Relaxed structures from a DFT study of the As vacancy at the As core of the 30° Shockley partial in GaAs (F-43m)

They can include metastable forms and reference structures, such as a clean host or a free molecule. Learned potentials proposed many of the starting structures, and made any amorphous part.

The defect in the dipole's cell (As287Ga288, charge -2, net moment 1 μB), relaxed in r2SCAN:
575
Lattice="21.4436 -19.6645 0.9696 20.3312 19.6645 -0.8532 0 0 16.0337" pbc="T T T"
As 12.489 9.408 -0.365
Ga 28.718 10.235 -0.29
As 17.18 6.127 -0.189
As 24.143 6.118 -0.155
Ga 19.501 6.936 -0.155
Ga 26.45 6.937 -0.209
As 19.483 9.391 -0.167
As 26.421 9.386 -0.211
Ga 14.822 10.215 -0.237
Ga 21.8 10.207 -0.16
As 14.855 12.677 -0.208
Ga 17.228 3.671 -0.123
Ga 24.205 3.667 -0.102
As 21.812 12.66 -0.123
Ga 17.189 13.488 -0.133
Ga 24.126 13.483 -0.15
As 24.169 15.931 -0.075
As 17.262 15.943 -0.045
Ga 19.6 16.774 -0.015
As 12.823 -0.42 0.15
Ga 15.101 0.403 0.066
Ga 26.851 -2.859 0.232
Ga 12.919 -2.877 0.27
As 31.64 -3.581 0.391
Ga 10.699 -6.237 0.472
Ga 31.619 -6.064 0.49
As 10.679 -3.816 0.477
As 8.378 -6.999 0.593
Ga 6.149 -2.905 0.676
Ga 34.001 -2.806 0.859
As 6.54 -0.5 0.879
As 41.253 -0.429 1.11
Ga 4.208 0.392 1.078
Ga 38.962 0.41 1.163
As 4.317 2.857 1.237
As 34.168 -0.364 1.279
Ga 9.14 -0.614 1.446
Ga 6.707 3.592 1.417
As 6.667 6.091 1.394
Ga 34.493 3.746 1.503
As 34.527 6.189 1.531
Ga 8.983 6.934 1.558
Ga 11.325 10.26 1.612
As 11.35 2.847 1.693
As 32.191 2.993 1.671
As 13.668 6.124 1.716
Ga 29.904 6.997 1.667
As 29.884 9.435 1.688
Ga 13.689 3.654 1.79
Ga 27.672 3.677 1.846
As 27.616 6.132 1.787
Ga 15.996 6.937 1.799
Ga 22.979 6.929 1.85
As 15.993 9.398 1.781
As 22.951 9.38 1.841
Ga 18.319 10.21 1.835
Ga 25.26 10.196 1.803
As 25.251 12.639 1.84
As 30.039 -0.407 1.949
As 18.409 2.852 1.903
As 25.373 2.853 1.906
Ga 20.723 3.663 1.915
As 20.666 6.116 1.857
As 18.342 12.668 1.873
Ga 20.665 13.488 1.892
As 23.203 -0.423 2.041
Ga 11.423 0.393 2.043
Ga 25.505 0.4 2.003
As 20.729 15.942 1.977
Ga 23.056 16.776 1.965
As 16.23 -0.418 2.098
Ga 18.532 0.402 2.058
As 18.75 -16.79 2.21
Ga 21.073 -15.972 2.185
As 21.029 -3.689 2.182
Ga 16.369 -2.869 2.203
Ga 23.342 -2.875 2.186
As 21.121 -13.513 2.254
Ga 16.501 -12.671 2.31
Ga 23.449 -12.704 2.275
As 16.499 -10.22 2.328
As 23.456 -10.241 2.291
Ga 18.81 -9.409 2.287
Ga 25.78 -9.422 2.335
As 18.78 -6.955 2.266
As 25.764 -6.961 2.303
Ga 14.135 -6.141 2.338
Ga 21.093 -6.143 2.252
As 14.073 -3.689 2.281
As 28.045 -3.677 2.279
Ga 30.368 -2.82 2.316
Ga 28.089 -6.135 2.374
Ga 9.427 -2.929 2.441
Ga 32.17 0.652 2.371
As 30.449 -10.25 2.478
Ga 11.865 -9.426 2.455
As 11.842 -6.983 2.478
As 32.792 -6.927 2.531
Ga 7.218 -6.197 2.621
As 7.162 -3.773 2.709
Ga 35.135 -6.146 2.754
As 35.194 -3.688 2.84
Ga 37.554 -2.889 2.936
As 2.924 -0.435 2.999
Ga 0.629 0.408 3.022
As 37.801 -0.435 3.145
Ga 35.517 0.366 3.243
As 7.847 2.595 3.366
As 35.624 2.856 3.456
Ga 10.048 3.63 3.611
As 10.171 6.112 3.594
Ga 33.377 6.993 3.554
As 12.496 9.422 3.645
Ga 31.082 3.845 3.685
As 31.048 6.259 3.674
Ga 12.486 6.947 3.695
Ga 28.73 10.221 3.716
As 14.888 2.848 3.836
As 28.837 2.86 3.837
As 17.171 6.117 3.82
Ga 26.457 6.944 3.797
As 19.48 9.386 3.842
As 26.425 9.392 3.796
Ga 14.824 10.229 3.772
Ga 21.797 10.207 3.849
As 14.849 12.691 3.803
As 21.902 2.848 3.927
Ga 17.216 3.659 3.886
Ga 24.206 3.666 3.904
As 24.15 6.119 3.851
Ga 19.494 6.93 3.854
As 21.812 12.661 3.886
Ga 17.182 13.493 3.879
Ga 24.126 13.494 3.862
As 24.18 15.942 3.947
As 19.74 -0.422 4.049
Ga 14.961 0.397 4.049
Ga 22.037 0.397 4.034
Ga 28.907 0.38 3.973
As 17.242 15.948 3.973
Ga 19.577 16.778 3.992
As 12.612 -0.428 4.12
As 26.619 -0.423 4.05
As 22.222 -16.792 4.178
Ga 17.591 -15.968 4.23
Ga 24.571 -15.997 4.211
As 17.555 -3.691 4.201
As 24.522 -3.695 4.213
Ga 19.856 -2.873 4.174
Ga 26.84 -2.867 4.248
As 17.646 -13.508 4.295
As 24.609 -13.525 4.275
Ga 19.961 -12.692 4.264
Ga 26.944 -12.702 4.337
As 19.967 -10.233 4.288
Ga 15.343 -9.408 4.342
Ga 22.286 -9.42 4.289
As 15.314 -6.96 4.324
As 22.262 -6.962 4.265
Ga 17.618 -6.142 4.269
Ga 24.582 -6.149 4.291
Ga 12.883 -2.867 4.272
As 13.042 -10.236 4.425
As 26.954 -10.231 4.352
As 29.295 -6.929 4.405
As 31.657 -3.579 4.396
Ga 29.284 -9.405 4.457
Ga 10.651 -6.133 4.474
Ga 31.626 -6.063 4.496
As 10.586 -3.66 4.47
As 8.372 -7.002 4.601
As 6.477 -0.324 4.639
Ga 6.127 -2.751 4.756
Ga 34.041 -2.843 4.851
Ga 32.254 0.647 4.855
Ga 4.185 0.369 5.005
As 41.188 -0.423 5.115
Ga 38.896 0.411 5.194
As 4.296 2.857 5.232
Ga 6.676 3.671 5.217
As 34.38 -0.429 5.272
As 6.652 6.14 5.384
Ga 34.514 3.75 5.479
As 34.536 6.191 5.535
As 32.229 2.972 5.633
Ga 8.98 6.943 5.554
Ga 11.324 10.263 5.621
As 11.356 2.798 5.687
As 13.666 6.114 5.728
Ga 29.9 7 5.706
As 29.886 9.434 5.709
Ga 13.681 3.644 5.809
Ga 27.664 3.679 5.824
As 27.612 6.133 5.795
Ga 15.992 6.932 5.809
As 15.99 9.393 5.786
As 22.953 9.381 5.848
Ga 18.316 10.205 5.843
Ga 25.263 10.196 5.812
As 25.252 12.641 5.849
As 30.237 -0.35 5.943
As 18.417 2.851 5.905
As 25.366 2.852 5.914
Ga 20.729 3.663 5.919
As 20.669 6.116 5.863
Ga 22.982 6.93 5.854
As 18.337 12.662 5.878
Ga 20.658 13.485 5.897
As 16.253 -0.422 6.024
Ga 18.551 0.4 6.02
Ga 25.47 0.399 6.04
As 20.709 15.939 5.98
Ga 23.024 16.783 5.954
As 23.179 -0.426 6.065
As 18.731 -16.789 6.22
Ga 21.055 -15.968 6.187
As 21.027 -3.691 6.193
Ga 16.379 -2.872 6.19
Ga 23.338 -2.877 6.196
Ga 11.568 0.383 6.226
As 21.114 -13.508 6.26
Ga 16.507 -12.669 6.313
Ga 23.442 -12.694 6.27
As 16.502 -10.219 6.337
As 23.454 -10.231 6.297
Ga 18.812 -9.409 6.296
Ga 25.781 -9.413 6.342
As 18.781 -6.956 6.276
As 25.771 -6.95 6.312
Ga 14.145 -6.156 6.329
Ga 21.093 -6.144 6.262
As 14.087 -3.705 6.251
As 28.068 -3.657 6.285
Ga 30.397 -2.783 6.315
Ga 11.871 -9.444 6.432
As 11.853 -7.005 6.42
Ga 28.1 -6.119 6.381
As 30.448 -10.244 6.491
As 32.788 -6.924 6.543
Ga 7.217 -6.195 6.623
Ga 9.498 -2.996 6.603
As 7.2 -3.762 6.691
Ga 35.129 -6.143 6.774
Ga 7.253 0.391 6.848
As 35.177 -3.684 6.876
As 2.856 -0.419 6.936
Ga 37.53 -2.875 6.956
Ga 0.585 0.417 7.003
As 9.462 -0.604 7.227
As 37.716 -0.415 7.194
Ga 35.421 0.445 7.329
As 7.743 2.821 7.298
As 35.604 2.903 7.477
Ga 10.116 3.581 7.616
As 10.144 6.075 7.598
Ga 33.374 6.987 7.56
Ga 31.085 3.721 7.672
As 31.07 6.172 7.672
Ga 12.47 6.928 7.7
As 12.487 9.407 7.652
Ga 28.718 10.223 7.722
As 14.932 2.851 7.838
As 28.809 2.882 7.836
As 17.185 6.129 7.827
Ga 26.451 6.932 7.808
As 26.421 9.381 7.804
Ga 14.82 10.213 7.779
As 14.85 12.676 7.809
Ga 28.992 0.438 7.909
As 21.9 2.846 7.937
Ga 17.241 3.676 7.891
Ga 24.205 3.665 7.913
As 24.143 6.117 7.86
Ga 19.504 6.937 7.861
As 19.482 9.391 7.85
Ga 21.799 10.205 7.857
As 21.802 12.658 7.894
Ga 17.182 13.486 7.884
Ga 24.112 13.48 7.865
As 24.133 15.929 7.941
As 26.688 -0.41 8.029
Ga 15.182 0.408 8.046
Ga 22.006 0.394 8.049
As 17.245 15.942 7.972
Ga 19.576 16.777 8
As 12.937 -0.457 8.108
As 19.703 -0.42 8.06
As 22.206 -16.786 8.179
Ga 17.588 -15.961 8.244
Ga 24.55 -15.967 8.178
As 17.545 -3.689 8.207
As 24.53 -3.686 8.221
Ga 19.848 -2.872 8.181
Ga 26.85 -2.858 8.249
As 17.642 -13.502 8.307
As 24.595 -13.506 8.278
Ga 19.958 -12.688 8.273
Ga 26.93 -12.696 8.34
As 19.968 -10.229 8.298
Ga 22.287 -9.416 8.297
As 15.305 -6.963 8.333
As 22.265 -6.958 8.274
Ga 17.611 -6.142 8.278
Ga 24.586 -6.142 8.299
Ga 12.967 -2.915 8.278
As 13.028 -10.231 8.433
As 26.95 -10.227 8.363
Ga 15.336 -9.414 8.35
As 29.29 -6.927 8.417
As 31.642 -3.578 8.409
Ga 29.281 -9.403 8.467
Ga 10.721 -6.304 8.47
Ga 31.62 -6.061 8.509
As 10.741 -3.898 8.461
As 8.384 -7.011 8.597
Ga 6.1 -2.897 8.723
Ga 34.003 -2.804 8.877
As 6.134 -0.427 8.854
Ga 3.898 0.426 9.001
As 41.208 -0.425 9.12
Ga 38.929 0.411 9.181
As 4.224 2.875 9.233
As 34.18 -0.363 9.301
Ga 6.593 3.67 9.285
As 6.635 6.137 9.394
Ga 34.494 3.746 9.523
As 34.527 6.19 9.552
Ga 8.978 6.926 9.566
Ga 11.321 10.256 9.629
As 11.415 2.809 9.685
As 32.193 2.992 9.69
As 13.679 6.128 9.73
Ga 29.906 6.988 9.682
As 29.89 9.424 9.699
As 9.567 -0.627 9.753
Ga 13.727 3.668 9.804
As 27.616 6.128 9.803
Ga 16.004 6.942 9.816
As 15.993 9.4 9.797
Ga 25.267 10.199 9.817
As 25.261 12.647 9.848
As 18.422 2.854 9.918
As 25.371 2.852 9.923
Ga 20.731 3.667 9.93
Ga 27.671 3.674 9.863
As 20.671 6.12 9.874
Ga 22.984 6.933 9.866
As 22.956 9.384 9.856
Ga 18.318 10.211 9.852
As 18.335 12.667 9.89
Ga 20.656 13.485 9.909
As 30.043 -0.405 9.967
Ga 11.75 0.392 10.049
Ga 25.501 0.399 10.021
As 20.704 15.939 9.993
Ga 23.022 16.769 9.974
As 16.271 -0.419 10.1
As 23.197 -0.423 10.059
Ga 18.562 0.403 10.068
As 18.734 -16.789 10.226
Ga 21.052 -15.962 10.193
As 21.026 -3.689 10.2
Ga 16.396 -2.872 10.214
Ga 23.339 -2.875 10.203
As 21.11 -13.505 10.271
Ga 16.503 -12.671 10.328
Ga 23.434 -12.691 10.283
As 16.498 -10.219 10.348
As 23.449 -10.231 10.309
Ga 18.81 -9.409 10.306
As 18.779 -6.955 10.285
As 25.762 -6.956 10.323
Ga 14.151 -6.161 10.35
Ga 21.092 -6.143 10.271
As 14.109 -3.71 10.293
As 28.044 -3.674 10.298
Ga 30.368 -2.819 10.335
Ga 25.774 -9.415 10.353
Ga 28.087 -6.131 10.393
Ga 9.549 -3.016 10.395
Ga 32.177 0.651 10.391
As 30.444 -10.256 10.497
Ga 11.876 -9.452 10.468
As 11.863 -7.017 10.485
As 32.789 -6.93 10.549
Ga 7.234 -6.204 10.619
As 7.245 -3.766 10.669
Ga 7.482 0.41 10.724
Ga 35.132 -6.148 10.773
As 35.192 -3.689 10.861
Ga 37.551 -2.888 10.959
As 2.804 -0.433 11.001
Ga 0.537 0.415 11.055
As 37.809 -0.435 11.183
Ga 35.524 0.366 11.274
As 7.795 2.819 11.289
As 35.624 2.857 11.479
Ga 10.167 3.58 11.62
As 10.157 6.072 11.603
Ga 33.377 6.994 11.577
Ga 31.083 3.845 11.704
As 31.048 6.26 11.693
Ga 12.482 6.93 11.709
As 12.489 9.408 11.661
Ga 28.735 10.213 11.723
As 17.181 6.124 11.836
Ga 26.457 6.943 11.813
As 26.427 9.391 11.81
Ga 14.82 10.221 11.789
As 14.846 12.685 11.821
As 21.902 2.849 11.946
As 14.918 2.853 11.851
As 28.837 2.86 11.855
Ga 17.237 3.669 11.902
Ga 24.206 3.666 11.922
As 24.15 6.119 11.868
Ga 19.501 6.936 11.87
As 19.484 9.391 11.858
Ga 21.802 10.208 11.865
As 21.814 12.662 11.899
Ga 17.181 13.491 11.899
Ga 24.129 13.482 11.871
As 24.176 15.935 11.941
Ga 28.906 0.38 11.99
As 17.243 15.947 11.994
Ga 19.577 16.778 12.019
As 12.758 -0.44 12.144
As 19.735 -0.419 12.079
As 26.617 -0.421 12.068
Ga 15.058 0.405 12.073
Ga 22.033 0.397 12.057
As 22.189 -16.787 12.193
Ga 24.525 -15.964 12.211
As 17.556 -3.688 12.227
As 24.519 -3.694 12.233
Ga 19.858 -2.871 12.196
Ga 17.591 -15.967 12.253
As 17.645 -13.507 12.318
As 24.588 -13.505 12.293
Ga 19.96 -12.692 12.287
As 19.965 -10.232 12.31
Ga 22.285 -9.42 12.312
As 22.259 -6.962 12.287
Ga 17.617 -6.14 12.291
Ga 24.58 -6.149 12.313
Ga 12.931 -2.891 12.283
Ga 26.838 -2.866 12.266
Ga 26.923 -12.695 12.358
As 26.949 -10.228 12.371
Ga 15.343 -9.407 12.364
As 15.313 -6.959 12.352
As 29.293 -6.931 12.422
As 31.656 -3.58 12.414
As 13.041 -10.234 12.454
Ga 29.282 -9.407 12.474
Ga 10.677 -6.164 12.472
Ga 31.625 -6.064 12.514
As 10.646 -3.706 12.459
As 8.388 -7.013 12.599
Ga 6.163 -2.91 12.717
As 6.349 -0.448 12.738
Ga 34.04 -2.844 12.871
Ga 32.256 0.648 12.876
Ga 4.063 0.402 12.955
As 41.206 -0.426 13.187
Ga 38.908 0.409 13.243
As 4.257 2.861 13.227
As 34.381 -0.43 13.297
Ga 6.614 3.658 13.309
As 6.648 6.128 13.391
Ga 34.514 3.752 13.502
As 34.535 6.193 13.559
Ga 8.985 6.926 13.573
Ga 11.322 10.256 13.638
As 11.386 2.797 13.711
As 32.229 2.973 13.653
As 13.672 6.12 13.743
Ga 29.899 7.006 13.724
As 29.884 9.441 13.728
Ga 13.705 3.655 13.819
Ga 27.663 3.682 13.842
As 27.612 6.136 13.813
Ga 15.999 6.938 13.824
As 15.995 9.398 13.803
Ga 25.264 10.195 13.827
As 18.417 2.853 13.928
As 25.366 2.853 13.933
Ga 20.729 3.664 13.94
As 20.67 6.117 13.881
Ga 22.983 6.93 13.872
As 22.954 9.381 13.864
Ga 18.321 10.21 13.859
As 25.258 12.639 13.861
As 18.347 12.667 13.895
Ga 20.671 13.491 13.915
As 30.236 -0.35 13.96
As 20.738 15.947 13.994
Ga 23.066 16.783 13.979
As 16.246 -0.416 14.089
As 23.176 -0.425 14.087
Ga 18.546 0.401 14.061
Ga 25.468 0.4 14.059
As 18.734 -16.79 14.245
Ga 21.059 -15.97 14.22
As 21.024 -3.69 14.216
Ga 16.377 -2.868 14.219
Ga 23.336 -2.876 14.217
Ga 11.616 0.376 14.167
As 21.114 -13.511 14.287
Ga 16.507 -12.667 14.335
Ga 23.441 -12.698 14.308
As 23.455 -10.235 14.321
Ga 18.81 -9.407 14.318
As 18.778 -6.954 14.299
As 25.772 -6.956 14.332
Ga 21.091 -6.144 14.284
As 14.083 -3.694 14.297
As 28.067 -3.658 14.301
Ga 30.395 -2.783 14.332
As 16.5 -10.216 14.361
Ga 25.782 -9.42 14.37
Ga 14.14 -6.145 14.356
Ga 28.098 -6.121 14.398
As 30.446 -10.257 14.503
Ga 11.866 -9.425 14.46
As 11.844 -6.983 14.458
Ga 9.521 -2.987 14.541
As 32.787 -6.93 14.559
Ga 7.234 -6.225 14.625
As 7.24 -3.803 14.688
Ga 35.128 -6.146 14.792
Ga 7.356 0.394 14.804
As 35.178 -3.687 14.895
As 9.53 -0.601 14.934
Ga 37.534 -2.879 14.978
As 3.012 -0.427 15.026
Ga 0.69 0.401 15.061
As 37.719 -0.419 15.227
As 7.752 2.814 15.327
Ga 35.423 0.444 15.353
As 35.608 2.902 15.497
Ga 10.124 3.586 15.633
As 10.145 6.079 15.614
Ga 33.369 6.997 15.581
Ga 31.083 3.727 15.689
As 31.067 6.179 15.691
Ga 12.471 6.93 15.717
Ga 28.991 0.439 15.925
As 14.913 2.849 15.863
As 28.809 2.884 15.853
As 26.689 -0.411 16.045
As 21.898 2.847 15.957
As 19.699 -0.419 16.092
Ga 22.003 0.395 16.073
As 22.234 -16.796 16.204
Ga 24.579 -15.995 16.24
As 17.537 -3.684 16.235
As 24.531 -3.687 16.238
Ga 19.843 -2.871 16.205
Ga 17.592 -15.962 16.267
As 17.644 -13.503 16.327
As 24.612 -13.528 16.305
Ga 19.96 -12.69 16.297
As 19.97 -10.231 16.317
Ga 22.289 -9.419 16.32
As 22.267 -6.96 16.293
Ga 17.605 -6.138 16.299
Ga 24.587 -6.144 16.317
Ga 26.951 -12.728 16.385
As 26.957 -10.25 16.383
Ga 15.331 -9.406 16.372
As 15.297 -6.954 16.359
As 29.29 -6.933 16.43
As 13.022 -10.218 16.458
Ga 29.282 -9.41 16.482
